Relaxed point defects in SeTeMg2 (I-42d)

Each is one defect in a periodic cell, named by the atoms that it adds and removes. Nearby atoms may have rearranged, and its site needn't be the most stable one. Unless it was free, the lattice is the bulk crystal's, which may come from another functional.

Te in place of one Mg atom (Mg23Se12Te13, charge +4), relaxed in r2SCAN+rVV10:
48
Lattice="3.095 -9.2849 -6.1565 3.095 9.2849 -6.1565 9.2849 -3.095 6.1565" pbc="T T T"
Se 6.189 -2.909 -9.274
Se 6.071 3.076 -9.286
Mg 4.711 -4.449 -7.888
Mg 7.577 -1.615 -7.599
Mg 4.509 1.652 -7.618
Te 6.88 -6.056 -6.768
Se 3.184 -3.23 -6.262
Se 9.294 -2.846 -6.19
Se 3.097 -9.23 -6.123
Te 6.165 6.169 -6.057
Te 6.089 0.08 -6.035
Se 9.154 3.188 -5.991
Te 4.543 -7.582 -4.708
Mg 8.162 -4.537 -4.666
Mg 4.466 -1.724 -4.657
Mg 8.033 1.362 -4.656
Mg 13.953 -4.602 -4.553
Mg 10.615 -1.397 -4.557
Mg 4.286 4.721 -4.639
Se 9.37 -6.188 -3.167
Te 6.197 -3.297 -3.167
Se 3.064 -0.189 -3.155
Te 12.309 -3.003 -3.114
Te 6.18 -9.08 -3.003
Te 12.372 2.975 -3.016
Se 9.282 6.206 -2.989
Se 9.185 -0.029 -2.941
Te 5.755 3.294 -2.668
Mg 4.814 0.779 -1.678
Mg 10.762 -10.807 -1.598
Mg 10.933 -4.87 -1.599
Mg 1.598 -1.515 -1.579
Mg 7.76 -7.107 -1.451
Mg 4.623 -4.762 -1.473
Mg 7.778 -1.655 -1.517
Mg 10.773 1.328 -1.464
Mg 7.745 4.953 -1.394
Te 9.067 -9.176 -0.148
Te 9.334 -3.306 0.016
Se 6.33 -0.183 0.045
Se 12.338 -0.016 0.039
Te 9.278 3.145 -0.022
Mg 10.868 -7.66 1.327
Mg 11.007 -1.67 1.486
Mg 4.88 -1.62 1.54
Mg 7.652 1.498 1.52
Mg 7.591 -4.639 1.675
Te 9.385 -0.057 3.04

Te in place of one Mg atom (Mg23Se12Te13, charge +2), loosely relaxed in r2SCAN+rVV10:
48
Lattice="3.095 -9.2849 -6.1565 3.095 9.2849 -6.1565 9.2849 -3.095 6.1565" pbc="T T T"
Se 6.19 -3.118 -9.209
Se 6.103 3.309 -9.106
Mg 4.556 -4.445 -7.745
Mg 4.583 1.71 -7.652
Mg 7.651 -1.74 -7.638
Te 6.311 -6.189 -6.231
Se 9.267 -3.078 -6.177
Te 6.198 0.048 -6.165
Te 12.353 -0.036 -6.194
Se 9.266 3.107 -6.117
Te 6.142 6.211 -6.106
Mg 4.489 -1.544 -4.664
Te 4.457 -7.728 -4.616
Mg 14.045 -4.72 -4.572
Mg 10.632 -1.538 -4.608
Mg 7.894 1.565 -4.571
Mg 4.436 4.613 -4.611
Mg 7.994 -4.562 -4.516
Se 9.332 -6.183 -3.084
Te 6.18 -3.08 -3.091
Te 12.4 -3.069 -3.112
Se 3.103 -0.016 -3.132
Se 9.272 0.001 -3.083
Te 12.33 3.067 -3.089
Se 9.24 6.189 -3.081
Te 6.306 -9.284 -3.013
Te 6.147 3.115 -3.042
Mg 1.626 -1.485 -1.68
Mg 10.793 -10.985 -1.616
Mg 4.739 1.223 -1.638
Mg 10.863 -4.775 -1.549
Mg 7.773 -1.397 -1.548
Mg 10.806 1.354 -1.536
Mg 7.725 4.81 -1.525
Mg 7.828 -7.412 -1.441
Mg 4.705 -4.699 -1.428
Se 12.332 6.005 -0.153
Se 12.381 -6.188 -0.014
Te 9.279 -3.122 -0.005
Se 6.238 -0.009 -0.003
Se 12.353 0.009 0.003
Te 9.281 3.099 -0.021
Mg 4.893 -1.604 1.436
Mg 10.913 -7.67 1.456
Mg 10.996 -1.566 1.501
Mg 7.604 1.548 1.535
Mg 7.56 -4.624 1.553
Te 9.303 -0.03 3.069

Te in place of one Mg atom (Mg23Se12Te13, charge +3, atomic moments summing to 0.6 μB), loosely relaxed in r2SCAN+rVV10:
48
Lattice="3.095 -9.2849 -6.1565 3.095 9.2849 -6.1565 9.2849 -3.095 6.1565" pbc="T T T"
Se 6.177 -2.957 -9.229
Mg 4.69 -4.506 -7.838
Mg 4.549 1.761 -7.663
Mg 7.606 -1.6 -7.614
Te 6.637 -6.275 -6.561
Se 3.168 -3.197 -6.275
Se 9.242 -2.924 -6.172
Te 6.124 0.143 -6.094
Te 6.162 6.169 -6.062
Se 9.187 3.139 -6.005
Te 4.535 -7.628 -4.69
Mg 4.497 -1.66 -4.733
Mg 8.048 -4.596 -4.646
Mg 14 -4.599 -4.569
Mg 10.575 -1.406 -4.585
Mg 4.326 4.697 -4.598
Mg 7.818 1.586 -4.474
Te 6.211 -3.178 -3.156
Se 3.083 -0.18 -3.192
Se 9.336 -6.185 -3.127
Te 12.347 -2.966 -3.127
Te 12.34 2.991 -3.059
Te 6.268 -9.143 -3.016
Se 3.044 -6.033 -3.042
Se 9.18 0.042 -2.996
Se 9.246 6.175 -3.016
Te 5.848 3.209 -2.755
Mg 4.818 0.812 -1.697
Mg 10.795 -10.925 -1.606
Mg 10.938 -4.828 -1.624
Mg 1.621 -1.551 -1.642
Mg 7.827 -1.57 -1.53
Mg 10.756 1.366 -1.47
Mg 7.801 -7.247 -1.4
Mg 4.713 -4.709 -1.44
Mg 7.701 4.904 -1.421
Te 9.18 -9.256 -0.098
Te 9.339 -3.263 0.002
Se 6.329 -0.162 0.039
Se 12.329 0.022 0.033
Te 9.256 3.15 0.012
Mg 10.918 -7.662 1.376
Mg 4.88 -1.621 1.517
Mg 11.018 -1.64 1.482
Mg 7.619 1.515 1.542
Mg 7.576 -4.631 1.626
Te 9.35 -0.069 3.035
Se 9.296 -3.184 6.046

Mg in place of one Se atom (Mg25Se11Te12, charge +4), relaxed in r2SCAN+rVV10:
48
Lattice="3.095 -9.2849 -6.1565 3.095 9.2849 -6.1565 9.2849 -3.095 6.1565" pbc="T T T"
Te 9.51 -0.112 -9.07
Se 6.079 3.161 -9.121
Se 6.278 -3.287 -9.021
Mg 7.808 -1.773 -7.641
Mg 4.736 -4.643 -7.478
Mg 4.676 1.697 -7.372
Se 9.31 -3.219 -6.168
Se 3.155 -3.063 -6.239
Te 12.604 -0.249 -6.177
Te 6.313 -0.049 -6.153
Te 5.887 6.324 -6.122
Te 6.115 -6.507 -6.047
Mg 7.907 -4.776 -4.719
Mg 10.598 -1.677 -4.652
Mg 4.554 -1.542 -4.69
Mg 7.987 1.544 -4.661
Mg 4.423 4.538 -4.555
Mg 14.25 -1.604 -4.487
Mg 13.63 -5.445 -4.069
Mg 5.356 -6.974 -3.48
Se 9.384 -6.262 -3.167
Te 6.122 -3.259 -3.162
Se 9.341 -0.054 -3.186
Se 3.16 0.038 -3.22
Te 12.512 -3.103 -3.054
Te 6.23 3.042 -3.143
Mg 1.767 -1.681 -2.103
Mg 7.725 -1.441 -1.739
Mg 7.705 4.844 -1.679
Mg 4.705 1.324 -1.594
Mg 10.837 1.304 -1.62
Mg 7.977 -7.6 -1.507
Mg 10.76 -4.886 -1.517
Mg 4.566 -4.542 -1.295
Se 6.165 -6.264 -0.254
Te 9.358 3.175 -0.206
Te 9.3 -3.065 -0.139
Se 6.266 -0.065 -0.132
Se 12.329 0.034 -0.004
Mg 7.542 -4.641 1.253
Mg 4.73 -1.485 1.299
Mg 7.626 1.575 1.281
Mg 11.06 -7.589 1.447
Mg 10.983 -1.57 1.449
Se 6.05 -3.181 2.744
Te 9.142 -6.251 2.848
Te 9.395 0.144 2.946
Mg 7.351 -1.353 3.766

Mg in place of one Se atom (Mg25Se11Te12, charge -2), relaxed in r2SCAN+rVV10:
48
Lattice="3.095 -9.2849 -6.1565 3.095 9.2849 -6.1565 9.2849 -3.095 6.1565" pbc="T T T"
Se 6.198 -3.239 -9.072
Te 9.369 -0.036 -9.068
Se 6.28 3.076 -9.111
Mg 4.684 1.662 -7.686
Mg 7.743 -1.771 -7.637
Mg 4.635 -4.576 -7.515
Se 9.266 3.02 -6.203
Se 9.383 -3.071 -6.106
Te 6.179 -0.068 -6.082
Te 6.396 -6.108 -6.026
Se 3.1 -3.131 -6.013
Mg 14.651 -2.447 -5.802
Mg 4.45 4.691 -4.653
Mg 4.645 -7.833 -4.647
Mg 14.159 -4.856 -4.607
Mg 10.842 -1.589 -4.589
Mg 7.925 1.508 -4.613
Mg 8.014 -4.541 -4.48
Mg 4.426 -1.529 -4.48
Te 6.23 3.152 -3.15
Se 9.341 -0.048 -3.114
Te 6.177 -3.08 -2.961
Se 3.039 0.072 -3.049
Se 9.293 -6.172 -2.929
Te 12.353 -3.215 -2.931
Mg 10.827 1.409 -1.562
Mg 4.616 1.477 -1.609
Mg 7.811 4.897 -1.582
Mg 7.745 -1.316 -1.51
Mg 7.873 -7.687 -1.404
Mg 4.517 -4.705 -1.386
Mg 0.974 -0.74 -1.362
Mg 10.82 -4.813 -1.341
Te 2.751 -2.872 -0.153
Se 6.095 0.034 -0.057
Te 9.16 3.045 -0.067
Te 9.592 -9.514 -0.032
Se 12.398 0.002 -0.048
Te 9.22 -3.036 0.094
Mg 4.568 -1.493 1.355
Mg 7.507 -4.739 1.506
Mg 7.408 1.636 1.474
Mg 11.015 -1.46 1.562
Mg 11.02 -7.813 1.683
Se 5.963 -3.113 2.728
Te 9.309 0.26 2.913
Te 9.259 -6.169 3.065
Mg 8.084 -2.086 3.78

Mg in place of one Se atom (Mg25Se11Te12, charge -4), relaxed in r2SCAN+rVV10:
48
Lattice="3.095 -9.2849 -6.1565 3.095 9.2849 -6.1565 9.2849 -3.095 6.1565" pbc="T T T"
Se 6.217 3.194 -9.069
Se 6.357 -3.371 -9.012
Mg 7.889 -1.795 -7.682
Mg 4.712 1.661 -7.669
Mg 4.642 -4.602 -7.581
Te 5.895 6.368 -6.258
Se 9.473 -3.134 -6.172
Te 6.212 -6.291 -6.074
Se 3.118 -3.137 -6.094
Te 6.276 -0.088 -6.134
Se 3.158 3.048 -6.133
Se 9.163 3.157 -6.129
Mg 14.036 -2.563 -5.389
Mg 4.178 -7.862 -4.745
Mg 7.943 -4.585 -4.725
Mg 10.965 -1.603 -4.735
Mg 4.447 -1.504 -4.572
Mg 7.921 1.514 -4.551
Mg 4.66 4.53 -4.571
Se 9.403 -0.12 -3.171
Te 6.12 -9.21 -3.079
Se 9.239 -6.133 -3.115
Te 6.197 -3.106 -3.081
Se 3.028 -0.027 -3.079
Te 12.344 3.081 -3.101
Te 6.363 3.107 -2.988
Te 12.387 -3.205 -2.887
Mg 4.615 1.424 -1.708
Mg 7.597 -7.415 -1.576
Mg 7.765 -1.358 -1.59
Mg 10.889 1.307 -1.586
Mg 10.779 -4.88 -1.441
Mg 4.52 -4.61 -1.385
Mg 8.874 5.503 -0.907
Te 9.303 -9.046 -0.206
Se 6.09 -0.033 -0.121
Te 9.223 2.871 -0.069
Te 9.217 -3.101 0.014
Mg 11.519 4.081 1.29
Mg 4.58 -1.498 1.392
Mg 7.394 1.558 1.42
Mg 10.984 -7.8 1.594
Mg 7.509 -4.652 1.593
Mg 11 -1.567 1.563
Se 6.076 -2.951 2.793
Te 9.308 0.21 2.891
Mg 7.955 -1.776 4.274
Mg 9.769 -3.95 5.083

Mg in place of one Se atom (Mg25Se11Te12, charge +1, atomic moments summing to 0.3 μB), relaxed in r2SCAN+rVV10:
48
Lattice="3.095 -9.2849 -6.1565 3.095 9.2849 -6.1565 9.2849 -3.095 6.1565" pbc="T T T"
Se 6.212 -3.112 -9.197
Se 6.121 3.104 -9.237
Te 9.405 -0.107 -9.127
Mg 4.634 -4.527 -7.721
Mg 7.751 -1.775 -7.646
Mg 4.627 1.73 -7.533
Se 3.126 -3.077 -6.211
Te 6.134 -6.278 -6.143
Se 9.29 -3.163 -6.125
Te 6.216 -0.02 -6.143
Mg 14.386 -4.59 -4.692
Mg 14.125 -1.661 -4.681
Mg 7.87 -4.702 -4.619
Mg 4.47 -1.546 -4.619
Mg 10.607 -1.543 -4.64
Mg 7.903 1.563 -4.612
Mg 4.498 4.666 -4.599
Mg 4.621 -7.903 -4.491
Te 12.314 3.037 -3.179
Se 9.255 6.135 -3.159
Se 9.312 -6.216 -3.098
Te 6.166 -3.122 -3.092
Te 12.386 -3.079 -3.058
Se 3.09 -0.002 -3.11
Se 9.291 0.012 -3.097
Te 6.196 3.102 -3.074
Mg 1.297 -1.218 -1.687
Mg 7.739 -7.516 -1.56
Mg 7.733 -1.384 -1.583
Mg 4.64 1.358 -1.566
Mg 10.788 -4.844 -1.522
Mg 4.552 -4.685 -1.488
Mg 10.815 1.388 -1.535
Mg 7.769 4.792 -1.539
Te 9.397 -9.432 -0.118
Se 6.123 -6.188 -0.072
Te 2.921 -2.921 -0.051
Te 9.285 -3.088 -0.031
Se 6.229 0.022 -0.035
Se 12.361 0.047 0.033
Te 9.395 3.177 0.047
Mg 10.997 -7.642 1.464
Mg 7.531 -4.663 1.457
Mg 4.848 -1.552 1.466
Mg 11.006 -1.541 1.535
Mg 7.635 1.541 1.515
Te 9.275 -0.048 3.083
Mg 8.064 -2.172 4.457

Mg in place of one Se atom (Mg25Se11Te12, charge -1, atomic moments summing to 0.2 μB), relaxed in r2SCAN+rVV10:
48
Lattice="3.095 -9.2849 -6.1565 3.095 9.2849 -6.1565 9.2849 -3.095 6.1565" pbc="T T T"
Se 6.227 -3.2 -9.006
Te 9.381 -0.1 -9.036
Se 6.196 3.161 -8.997
Mg 4.636 1.719 -7.586
Mg 4.643 -4.591 -7.526
Mg 7.776 -1.788 -7.539
Se 9.223 2.98 -6.258
Se 3.084 -3.16 -6.057
Te 6.176 -0.049 -6.074
Se 3.114 3.195 -6.146
Te 6.194 -6.276 -5.962
Se 9.334 -3.145 -6.019
Mg 10.792 -1.579 -4.566
Mg 7.897 1.531 -4.58
Mg 4.478 4.762 -4.604
Mg 7.895 -4.666 -4.499
Mg 4.436 -1.574 -4.534
Mg 4.458 -7.83 -4.254
Mg 14.301 -4.544 -4.31
Se 9.338 0.003 -3.073
Se 3.067 0.061 -3.112
Te 6.193 3.151 -3.081
Se 9.299 -6.194 -2.956
Te 6.174 -3.079 -2.967
Te 12.313 -3.125 -2.848
Mg 1.017 -1.032 -1.804
Mg 4.584 1.451 -1.555
Mg 7.751 -1.32 -1.522
Mg 10.818 1.467 -1.515
Mg 7.77 4.885 -1.535
Mg 7.898 -7.716 -1.423
Mg 4.52 -4.635 -1.352
Mg 10.78 -4.824 -1.346
Te 2.745 -2.795 -0.152
Te 9.569 -9.662 -0.13
Se 6.185 0.102 -0.039
Te 9.396 3.3 0.025
Mg 11.808 -11.702 0.074
Te 9.201 -3.038 0.139
Mg 4.625 -1.435 1.337
Mg 7.451 -4.799 1.442
Mg 7.561 1.764 1.417
Mg 11.052 -7.965 1.523
Mg 11.047 -1.431 1.535
Se 5.906 -3.186 2.694
Te 9.238 -6.331 2.867
Te 9.32 0.247 2.896
Mg 8.063 -2.124 3.533

Mg in place of one Se atom (Mg25Se11Te12, charge -3, atomic moments summing to 0.3 μB), relaxed in r2SCAN+rVV10:
48
Lattice="3.095 -9.2849 -6.1565 3.095 9.2849 -6.1565 9.2849 -3.095 6.1565" pbc="T T T"
Te 9.281 -0.049 -9.199
Se 6.244 -3.22 -9.069
Se 6.196 3.099 -9.125
Mg 4.638 -4.562 -7.567
Mg 7.872 -1.854 -7.62
Mg 4.707 1.64 -7.633
Te 5.877 6.333 -6.301
Se 9.136 3.006 -6.225
Se 9.49 -3.152 -6.105
Te 6.262 -0.109 -6.098
Se 3.159 3.049 -6.132
Te 6.175 -6.282 -6.04
Se 3.105 -3.118 -6.048
Mg 14.156 -2.2 -5.952
Mg 4.258 -8.012 -4.658
Mg 14.358 -4.704 -4.656
Mg 7.938 -4.623 -4.66
Mg 10.866 -1.576 -4.597
Mg 4.453 -1.515 -4.519
Mg 7.863 1.521 -4.508
Mg 4.557 4.605 -4.548
Se 9.343 -0.074 -3.07
Se 9.26 -6.157 -3.045
Te 6.187 -3.132 -3.028
Se 3.03 -0.016 -3.028
Te 6.311 3.172 -2.987
Te 12.303 3.153 -3.031
Te 12.41 -3.216 -2.909
Mg 4.613 1.473 -1.672
Mg 7.682 -7.557 -1.563
Mg 7.731 -1.369 -1.531
Mg 10.873 1.34 -1.52
Mg 10.807 -4.847 -1.41
Mg 4.497 -4.703 -1.426
Mg 0.817 -0.838 -1.144
Mg 8.843 5.544 -0.974
Se 6.114 0.034 -0.09
Te 9.308 -9.087 0.029
Te 9.321 2.993 0.018
Te 9.216 -3.099 0.068
Mg 4.597 -1.515 1.308
Mg 7.47 -4.826 1.441
Mg 7.459 1.622 1.435
Mg 11.033 -1.533 1.587
Mg 10.979 -7.7 1.707
Se 5.97 -3.165 2.625
Te 9.29 0.201 2.921
Mg 8.162 -2.243 3.598

Mg in place of one Te atom (Mg25Se12Te11, charge +4), loosely relaxed in r2SCAN+rVV10:
48
Lattice="3.095 -9.2849 -6.1565 3.095 9.2849 -6.1565 9.2849 -3.095 6.1565" pbc="T T T"
Se 6.195 -3.158 -9.409
Mg 8.038 -2.018 -8.153
Mg 4.394 1.969 -8.132
Mg 4.612 -4.443 -7.835
Se 9.29 -3.164 -6.307
Te 12.261 -0.086 -6.286
Te 6.001 -5.942 -6
Mg 14.11 -4.665 -4.773
Mg 4.469 4.626 -4.829
Mg 4.376 -7.728 -4.653
Mg 7.943 -4.561 -4.658
Mg 10.644 -1.646 -4.726
Mg 8.42 1.983 -4.387
Mg 3.45 -2.311 -3.896
Te 6.186 -9.229 -3.207
Se 9.301 -6.165 -3.213
Te 12.403 -3.174 -3.178
Te 6.194 -2.836 -3.187
Se 9.205 -0.071 -3.154
Te 6.092 2.876 -3.223
Se 3.137 -6.069 -3.137
Mg 5.934 -0.04 -2.954
Se 3.222 0.09 -2.968
Mg 10.752 -11.013 -1.69
Mg 7.798 -7.561 -1.675
Mg 10.86 -4.88 -1.631
Mg 4.715 -4.753 -1.559
Mg 10.922 1.354 -1.647
Mg 7.776 4.734 -1.645
Mg 1.475 -1.276 -1.437
Mg 7.983 -1.517 -1.33
Mg 4.404 1.644 -1.156
Se 6.213 0.042 -0.19
Te 9.35 3.052 -0.187
Se 12.291 -12.282 -0.064
Se 12.381 -6.219 -0.083
Se 6.348 -6.081 -0.124
Te 3.124 -3.057 -0.098
Se 12.406 -0.067 -0.108
Te 9.517 -3.17 0.05
Mg 10.971 -7.91 1.231
Mg 4.846 -1.531 1.439
Mg 7.644 1.604 1.427
Mg 7.731 -4.603 1.516
Mg 11.081 -1.494 1.55
Se 6.154 -3.161 2.929
Te 9.514 -6.206 2.982
Te 9.263 -0.008 2.988

Mg in place of one Te atom (Mg25Se12Te11, charge -2), relaxed in r2SCAN+rVV10:
48
Lattice="3.095 -9.2849 -6.1565 3.095 9.2849 -6.1565 9.2849 -3.095 6.1565" pbc="T T T"
Se 6.347 -3.141 -9.492
Se 6.143 2.899 -9.025
Mg 7.853 -1.905 -7.738
Mg 5.2 -3.443 -7.13
Mg 4.781 1.121 -6.941
Te 6.103 -6.054 -6.187
Se 9.527 -3.242 -6.199
Se 3.116 3.022 -6.181
Se 15.403 -3.018 -6.135
Te 12.312 -0.044 -6.132
Mg 6.288 -1.027 -5.612
Mg 3.545 -1.04 -5.064
Mg 7.852 1.361 -5.061
Mg 4.582 4.549 -4.759
Mg 14.111 -4.682 -4.653
Mg 7.843 -4.507 -4.707
Mg 4.462 -7.681 -4.592
Mg 10.738 -1.676 -4.55
Se 9.174 -6.135 -3.164
Te 6.114 -2.835 -3.245
Se 9.311 -0.019 -3.16
Te 6.301 2.997 -3.213
Te 6.213 -9.307 -3.124
Te 12.503 -3.185 -2.969
Te 12.363 3.087 -3.05
Se 2.854 0.18 -2.899
Mg 4.679 -4.761 -1.72
Mg 7.861 4.694 -1.659
Mg 10.866 -10.884 -1.605
Mg 7.745 -7.576 -1.571
Mg 10.781 -4.896 -1.611
Mg 7.757 -1.33 -1.584
Mg 10.854 1.279 -1.567
Mg 4.618 1.511 -1.552
Mg 1.455 -1.36 -1.443
Se 6.242 -6.089 -0.117
Te 3.17 -3.082 -0.093
Te 9.36 -3.031 -0.009
Se 6.187 0.061 -0.046
Te 9.328 3.018 -0.037
Se 12.059 -6.359 0.058
Mg 7.633 -4.626 1.478
Mg 4.853 -1.529 1.482
Mg 7.557 1.569 1.554
Mg 10.943 -7.956 1.719
Mg 10.875 -1.294 1.67
Se 6.259 -3.07 3.016
Te 9.272 0.258 3.218

Mg in place of one Te atom (Mg25Se12Te11, charge -4), loosely relaxed in r2SCAN+rVV10:
48
Lattice="3.095 -9.2849 -6.1565 3.095 9.2849 -6.1565 9.2849 -3.095 6.1565" pbc="T T T"
Se 6.173 -3.157 -9.146
Te 9.304 -0.081 -9.148
Mg 4.607 -4.598 -7.679
Mg 7.421 -1.466 -7.371
Mg 4.97 -0.188 -7.268
Mg 5.156 2.554 -7.166
Se 9.171 -3.099 -6.219
Se 3.185 -3.04 -6.207
Se 15.424 -3.131 -6.062
Te 12.354 0 -6.129
Se 9.299 3.032 -6.095
Te 6.202 6.112 -6.067
Te 6.178 -6.29 -6.045
Mg 2.975 0.916 -5.306
Mg 7.006 1.041 -5.32
Mg 10.394 -1.434 -4.659
Mg 4.992 -1.278 -4.658
Mg 7.946 -4.681 -4.606
Mg 4.406 -7.819 -4.43
Mg 14.063 -4.623 -4.421
Mg 4.452 4.591 -4.433
Se 3.169 -5.913 -3.243
Te 12.18 -2.983 -3.218
Se 9.322 -6.247 -3.062
Se 9.114 0.13 -3.109
Te 6.218 2.991 -3.051
Te 6.34 -3.134 -2.961
Se 9.311 6.139 -3.035
Se 3.21 -0.151 -2.875
Mg 10.877 -4.778 -1.572
Mg 10.677 1.449 -1.601
Mg 10.859 -10.975 -1.513
Mg 7.722 -7.552 -1.51
Mg 4.754 -4.85 -1.488
Mg 7.925 -1.391 -1.462
Mg 4.694 1.338 -1.455
Mg 7.652 4.786 -1.529
Mg 1.559 -1.391 -1.422
Te 9.498 -3.069 0.113
Se 6.269 -0.066 0.091
Se 12.225 0.312 0.055
Te 9.239 3.153 0.082
Mg 10.989 -7.58 1.414
Mg 7.622 -4.637 1.472
Mg 4.836 -1.582 1.603
Mg 7.682 1.445 1.659
Te 9.287 -6.148 3.111
Te 9.389 -0.166 3.064

Mg in place of one Te atom (Mg25Se12Te11, charge -1, atomic moments summing to 0.2 μB), relaxed in r2SCAN+rVV10:
48
Lattice="3.095 -9.2849 -6.1565 3.095 9.2849 -6.1565 9.2849 -3.095 6.1565" pbc="T T T"
Se 6.311 -3.076 -9.242
Se 6.138 2.913 -9.013
Mg 4.698 -4.311 -7.64
Mg 7.916 -1.713 -7.623
Mg 4.722 1.226 -7.019
Te 6.164 -6.154 -6.153
Se 9.485 -3.228 -6.199
Se 15.418 -3.046 -6.093
Te 12.321 -0.014 -6.136
Se 3.141 3.125 -6.109
Mg 6.253 -0.848 -5.512
Mg 3.477 -0.977 -5.134
Mg 7.989 1.426 -5.039
Mg 7.842 -4.502 -4.692
Mg 14.123 -4.666 -4.567
Mg 10.715 -1.642 -4.576
Mg 4.564 4.636 -4.607
Mg 4.453 -7.706 -4.549
Te 6.098 -2.813 -3.296
Se 9.2 -6.125 -3.186
Te 6.312 2.981 -3.211
Te 6.261 -9.284 -3.134
Se 9.34 0.014 -3.148
Te 12.472 -3.126 -2.981
Se 2.86 0.166 -2.906
Mg 4.648 -4.721 -1.699
Mg 7.772 -7.546 -1.587
Mg 10.801 -4.887 -1.643
Mg 7.791 -1.349 -1.618
Mg 10.889 1.314 -1.561
Mg 4.668 1.436 -1.578
Mg 7.842 4.687 -1.644
Mg 10.821 -10.959 -1.523
Mg 1.465 -1.362 -1.433
Se 6.278 -6.036 -0.148
Se 6.233 0.021 -0.058
Se 12.143 -6.359 0.003
Te 3.144 -3.068 -0.033
Te 9.4 -3.044 -0.018
Te 9.372 3.055 -0.012
Mg 7.658 -4.613 1.492
Mg 4.883 -1.538 1.488
Mg 7.543 1.618 1.486
Mg 10.933 -1.323 1.631
Mg 10.972 -7.931 1.698
Se 6.261 -3.089 3.035
Te 9.303 -6.187 3.089
Te 9.209 0.165 3.153

Mg in place of one Te atom (Mg25Se12Te11, charge -3, atomic moments summing to 0.3 μB), relaxed in r2SCAN+rVV10:
48
Lattice="3.095 -9.2849 -6.1565 3.095 9.2849 -6.1565 9.2849 -3.095 6.1565" pbc="T T T"
Se 6.155 -3.015 -9.087
Te 9.247 -0.078 -9.149
Mg 4.61 -4.563 -7.694
Mg 7.511 -1.471 -7.207
Mg 5.125 2.669 -7.109
Mg 5.059 -0.085 -7.021
Se 3.135 -3.114 -6.168
Te 12.366 -0.043 -6.168
Te 6.219 -6.242 -6.09
Se 9.268 -3.115 -6.147
Se 15.444 -3.13 -6.1
Se 9.294 3.029 -6.123
Te 6.186 6.078 -6.086
Mg 7.179 1.195 -5.338
Mg 2.854 0.968 -5.244
Mg 7.971 -4.689 -4.584
Mg 14.04 -4.665 -4.553
Mg 10.565 -1.504 -4.579
Mg 4.723 -1.431 -4.615
Mg 4.465 -7.781 -4.535
Mg 4.373 4.689 -4.402
Se 3.176 -5.982 -3.231
Se 9.125 0.075 -3.174
Te 12.386 -3.002 -3.089
Te 6.158 2.997 -3.117
Te 12.365 3.104 -3.079
Se 9.305 6.145 -3.072
Se 9.343 -6.25 -3.046
Te 6.317 -3.114 -3.002
Se 3.169 -0.15 -2.861
Mg 10.892 -10.984 -1.57
Mg 10.909 -4.795 -1.553
Mg 10.647 1.436 -1.645
Mg 7.643 4.782 -1.593
Mg 7.721 -7.582 -1.528
Mg 4.761 -4.845 -1.531
Mg 7.893 -1.383 -1.481
Mg 4.7 1.328 -1.463
Mg 1.532 -1.444 -1.438
Te 9.191 3.133 0.024
Te 9.472 -3.077 0.072
Se 6.251 -0.071 0.087
Se 12.177 0.356 0.08
Mg 10.964 -7.674 1.438
Mg 7.611 -4.64 1.461
Mg 4.792 -1.578 1.596
Mg 7.676 1.434 1.653
Te 9.431 -0.15 3.032
